Relaxed structures from a DFT study of atomic O adsorbed on Ru(0001) precovered with 0.6 cymene per nm²

They can include metastable forms and reference structures, such as a clean host or a free molecule. Learned potentials proposed many of the starting structures, and made any amorphous part.

A slab (C10H14ORu100), relaxed in rev-vdW-DF2 with the first 50 atoms held:
125
Lattice="13.5531 0 0 -6.7765 11.7373 0 0 0 25" pbc="T T F"
Ru 0 1.565 6
Ru 2.711 1.565 6
Ru 5.421 1.565 6
Ru 8.132 1.565 6
Ru 10.842 1.565 6
Ru -1.355 3.912 6
Ru 1.355 3.912 6
Ru 4.066 3.912 6
Ru 6.777 3.912 6
Ru 9.487 3.912 6
Ru -2.711 6.26 6
Ru 0 6.26 6
Ru 2.711 6.26 6
Ru 5.421 6.26 6
Ru 8.132 6.26 6
Ru -4.066 8.607 6
Ru -1.355 8.607 6
Ru 1.355 8.607 6
Ru 4.066 8.607 6
Ru 6.776 8.607 6
Ru -5.421 10.955 6
Ru -2.711 10.955 6
Ru 0 10.955 6
Ru 2.711 10.955 6
Ru 5.421 10.955 6
Ru 1.355 0.782 8.138
Ru 4.066 0.782 8.138
Ru 6.777 0.782 8.138
Ru 9.487 0.782 8.138
Ru 12.198 0.782 8.138
Ru 0 3.13 8.138
Ru 2.711 3.13 8.138
Ru 5.421 3.13 8.138
Ru 8.132 3.13 8.138
Ru 10.843 3.13 8.138
Ru -1.355 5.477 8.138
Ru 1.355 5.477 8.138
Ru 4.066 5.477 8.138
Ru 6.777 5.477 8.138
Ru 9.487 5.477 8.138
Ru -2.711 7.825 8.138
Ru 0 7.825 8.138
Ru 2.711 7.825 8.138
Ru 5.421 7.825 8.138
Ru 8.132 7.825 8.138
Ru -4.066 10.172 8.138
Ru -1.355 10.172 8.138
Ru 1.355 10.172 8.138
Ru 4.066 10.172 8.138
Ru 6.777 10.172 8.138
Ru 4.063 8.607 10.23
Ru 0.002 1.559 10.275
Ru 2.713 1.567 10.268
Ru 5.421 1.567 10.273
Ru 8.13 1.569 10.275
Ru 10.842 1.571 10.277
Ru -1.357 3.913 10.278
Ru 1.357 3.915 10.268
Ru 4.066 3.903 10.269
Ru 6.775 3.917 10.266
Ru 9.49 3.918 10.283
Ru -2.711 6.259 10.253
Ru -0.008 6.26 10.27
Ru 2.704 6.268 10.299
Ru 5.423 6.268 10.288
Ru 8.129 6.262 10.27
Ru -4.069 8.607 10.275
Ru -1.355 8.603 10.275
Ru 1.362 8.599 10.301
Ru 6.763 8.602 10.297
Ru -5.414 10.962 10.272
Ru -2.713 10.957 10.265
Ru -0.008 10.961 10.271
Ru 2.718 10.952 10.29
Ru 5.408 10.955 10.29
Ru 1.361 0.774 12.336
Ru 4.064 0.782 12.338
Ru 6.785 0.784 12.34
Ru 9.498 0.778 12.342
Ru 12.19 0.764 12.34
Ru 0.037 3.097 12.332
Ru 2.722 3.13 12.333
Ru 5.432 3.136 12.341
Ru 8.105 3.112 12.331
Ru 10.842 3.094 12.348
Ru 4.073 5.407 12.333
Ru 1.402 5.48 12.341
Ru 6.74 5.476 12.337
Ru 8.075 7.852 12.343
Ru -4.069 10.198 12.33
Ru -1.348 10.207 12.329
Ru 1.289 10.212 12.331
Ru 6.834 10.217 12.328
Ru -1.319 5.432 12.435
Ru 9.462 5.469 12.386
Ru -2.718 7.85 12.362
Ru 0.048 7.847 12.359
Ru 2.639 7.784 12.409
Ru 5.484 7.779 12.401
Ru 4.064 10.257 12.407
O 4.065 8.607 13.53
C -2.416 4.747 14.449
C -1.382 6.962 14.37
H -0.037 2.989 14.504
C -2.68 7.604 14.511
C 9.818 5.356 14.553
C -1.211 5.533 14.573
C -3.856 6.776 14.634
H -0.508 7.594 14.616
H 11.192 3.681 14.72
H 8.143 8.316 14.74
H 0.92 5.4 14.761
H 9.011 4.745 14.967
H -2.711 8.604 14.953
H 7.612 6.677 15.231
C 8.458 7.376 15.24
C 0.023 5.049 15.328
C 0.11 3.535 15.467
H 1.099 3.234 15.838
H -0.657 3.144 16.156
H 8.675 7.658 16.287
C 0.08 5.698 16.722
H 0.126 6.794 16.663
H -0.81 5.422 17.31
H 0.971 5.351 17.266

A slab (C10H14ORu100), relaxed in rev-vdW-DF2 with the first 50 atoms held:
125
Lattice="13.5531 0 0 -6.7765 11.7373 0 0 0 25" pbc="T T F"
Ru 0 1.565 6
Ru 2.711 1.565 6
Ru 5.421 1.565 6
Ru 8.132 1.565 6
Ru 10.842 1.565 6
Ru -1.355 3.912 6
Ru 1.355 3.912 6
Ru 4.066 3.912 6
Ru 6.777 3.912 6
Ru 9.487 3.912 6
Ru -2.711 6.26 6
Ru 0 6.26 6
Ru 2.711 6.26 6
Ru 5.421 6.26 6
Ru 8.132 6.26 6
Ru -4.066 8.607 6
Ru -1.355 8.607 6
Ru 1.355 8.607 6
Ru 4.066 8.607 6
Ru 6.776 8.607 6
Ru -5.421 10.955 6
Ru -2.711 10.955 6
Ru 0 10.955 6
Ru 2.711 10.955 6
Ru 5.421 10.955 6
Ru 1.355 0.782 8.138
Ru 4.066 0.782 8.138
Ru 6.777 0.782 8.138
Ru 9.487 0.782 8.138
Ru 12.198 0.782 8.138
Ru 0 3.13 8.138
Ru 2.711 3.13 8.138
Ru 5.421 3.13 8.138
Ru 8.132 3.13 8.138
Ru 10.843 3.13 8.138
Ru -1.355 5.477 8.138
Ru 1.355 5.477 8.138
Ru 4.066 5.477 8.138
Ru 6.777 5.477 8.138
Ru 9.487 5.477 8.138
Ru -2.711 7.825 8.138
Ru 0 7.825 8.138
Ru 2.711 7.825 8.138
Ru 5.421 7.825 8.138
Ru 8.132 7.825 8.138
Ru -4.066 10.172 8.138
Ru -1.355 10.172 8.138
Ru 1.355 10.172 8.138
Ru 4.066 10.172 8.138
Ru 6.777 10.172 8.138
Ru 9.486 3.913 10.249
Ru 1.354 8.608 10.23
Ru 0 1.565 10.263
Ru 2.71 1.562 10.271
Ru 5.418 1.569 10.268
Ru 8.136 1.569 10.27
Ru 10.84 1.565 10.276
Ru -1.356 3.914 10.276
Ru 1.355 3.902 10.275
Ru 4.066 3.912 10.271
Ru 6.774 3.908 10.28
Ru -2.712 6.254 10.27
Ru -0.003 6.271 10.302
Ru 2.714 6.268 10.291
Ru 5.42 6.261 10.278
Ru 8.134 6.264 10.28
Ru -4.072 8.608 10.268
Ru -1.349 8.601 10.292
Ru 4.06 8.6 10.291
Ru 6.777 8.608 10.271
Ru -5.419 10.957 10.271
Ru -2.719 10.96 10.269
Ru 0.008 10.952 10.292
Ru 2.7 10.952 10.302
Ru 5.429 10.96 10.275
Ru 6.757 0.75 12.336
Ru 1.359 0.78 12.335
Ru 4.074 0.784 12.341
Ru 12.226 0.754 12.33
Ru 0.039 3.119 12.33
Ru 2.721 3.134 12.341
Ru 5.38 3.105 12.329
Ru 1.36 5.403 12.333
Ru 4.042 5.489 12.34
Ru 5.399 7.84 12.34
Ru -2.692 7.858 12.336
Ru 8.133 7.873 12.329
Ru -4.063 10.164 12.341
Ru -1.418 10.209 12.332
Ru 4.133 10.205 12.333
Ru 6.778 10.162 12.341
Ru 9.482 0.728 12.357
Ru 8.102 3.112 12.363
Ru 10.883 3.107 12.402
Ru -1.31 5.509 12.357
Ru 6.743 5.497 12.367
Ru 9.488 5.512 12.363
Ru -0.079 7.784 12.408
Ru 2.787 7.781 12.406
Ru 1.352 10.261 12.408
O 1.352 8.609 13.52
H 6.345 5.727 14.178
C 9.557 2.46 14.415
C 10.784 4.572 14.415
C 10.828 3.134 14.549
C 8.296 3.172 14.52
C 9.541 5.314 14.522
C 8.281 4.613 14.59
H 9.533 1.393 14.694
H -1.854 5.121 14.694
H 7.457 2.613 14.933
H 9.611 6.321 14.934
H 12.034 1.404 15.048
C 7.028 5.341 15.049
H -0.625 2.947 15.051
H 5.678 3.613 15.208
H 7.857 7.372 15.185
C 11.959 2.477 15.295
C 6.043 4.454 15.818
C 7.307 6.644 15.803
H 5.162 5.048 16.101
H 6.355 7.117 16.081
H 11.8 2.567 16.386
H 6.509 4.058 16.735
H 7.884 6.447 16.721

A slab (C10H14ORu100), relaxed in rev-vdW-DF2 with the first 50 atoms held:
125
Lattice="13.5531 0 0 -6.7765 11.7373 0 0 0 25" pbc="T T F"
Ru 0 1.565 6
Ru 2.711 1.565 6
Ru 5.421 1.565 6
Ru 8.132 1.565 6
Ru 10.842 1.565 6
Ru -1.355 3.912 6
Ru 1.355 3.912 6
Ru 4.066 3.912 6
Ru 6.777 3.912 6
Ru 9.487 3.912 6
Ru -2.711 6.26 6
Ru 0 6.26 6
Ru 2.711 6.26 6
Ru 5.421 6.26 6
Ru 8.132 6.26 6
Ru -4.066 8.607 6
Ru -1.355 8.607 6
Ru 1.355 8.607 6
Ru 4.066 8.607 6
Ru 6.776 8.607 6
Ru -5.421 10.955 6
Ru -2.711 10.955 6
Ru 0 10.955 6
Ru 2.711 10.955 6
Ru 5.421 10.955 6
Ru 1.355 0.782 8.138
Ru 4.066 0.782 8.138
Ru 6.777 0.782 8.138
Ru 9.487 0.782 8.138
Ru 12.198 0.782 8.138
Ru 0 3.13 8.138
Ru 2.711 3.13 8.138
Ru 5.421 3.13 8.138
Ru 8.132 3.13 8.138
Ru 10.843 3.13 8.138
Ru -1.355 5.477 8.138
Ru 1.355 5.477 8.138
Ru 4.066 5.477 8.138
Ru 6.777 5.477 8.138
Ru 9.487 5.477 8.138
Ru -2.711 7.825 8.138
Ru 0 7.825 8.138
Ru 2.711 7.825 8.138
Ru 5.421 7.825 8.138
Ru 8.132 7.825 8.138
Ru -4.066 10.172 8.138
Ru -1.355 10.172 8.138
Ru 1.355 10.172 8.138
Ru 4.066 10.172 8.138
Ru 6.777 10.172 8.138
Ru 4.064 3.904 10.244
Ru 4.061 8.608 10.23
Ru -0.004 1.569 10.267
Ru 2.713 1.567 10.277
Ru 5.419 1.566 10.275
Ru 8.132 1.568 10.263
Ru 10.842 1.565 10.266
Ru -1.357 3.912 10.274
Ru 1.354 3.91 10.28
Ru 6.775 3.914 10.276
Ru 9.486 3.909 10.279
Ru -2.712 6.261 10.277
Ru -0.005 6.262 10.279
Ru 2.71 6.271 10.298
Ru 5.426 6.265 10.294
Ru 8.133 6.26 10.28
Ru -4.066 8.608 10.273
Ru -1.357 8.609 10.275
Ru 1.359 8.603 10.28
Ru 6.771 8.602 10.284
Ru -5.417 10.959 10.273
Ru -2.711 10.954 10.282
Ru -0.005 10.962 10.274
Ru 2.725 10.951 10.289
Ru 5.409 10.95 10.29
Ru 1.323 0.762 12.328
Ru 6.815 0.758 12.326
Ru 9.501 0.771 12.34
Ru 12.192 0.772 12.342
Ru -0.04 3.103 12.331
Ru 8.171 3.117 12.333
Ru 10.845 3.134 12.341
Ru -1.381 5.478 12.334
Ru 9.492 5.47 12.34
Ru -2.711 7.827 12.34
Ru 0.012 7.844 12.337
Ru 8.113 7.824 12.34
Ru -4.068 10.173 12.339
Ru -1.347 10.168 12.34
Ru 1.297 10.2 12.331
Ru 6.834 10.199 12.331
Ru 4.07 0.733 12.355
Ru 2.676 3.106 12.371
Ru 5.466 3.106 12.408
Ru 1.315 5.509 12.363
Ru 4.069 5.462 12.354
Ru 6.821 5.51 12.351
Ru 2.642 7.823 12.39
Ru 5.499 7.81 12.398
Ru 4.066 10.258 12.414
O 4.071 8.609 13.551
H 0.963 5.704 14.219
C 4.171 2.415 14.412
C 5.343 4.558 14.424
C 2.895 3.098 14.538
C 4.082 5.272 14.515
C 5.424 3.122 14.555
C 2.845 4.532 14.614
H 4.175 1.344 14.684
H 6.245 5.131 14.697
H 2.067 2.514 14.938
H 4.125 6.291 14.904
H 6.671 1.42 15.047
H 7.53 2.983 15.05
H 0.235 3.485 15.052
C 1.576 5.226 15.086
C 6.572 2.491 15.297
H 2.398 7.237 15.432
C 0.555 4.291 15.734
H -0.349 4.86 15.994
C 1.842 6.454 15.965
H 0.883 6.89 16.279
H 6.415 2.576 16.388
H 0.962 3.84 16.653
H 2.407 6.167 16.866
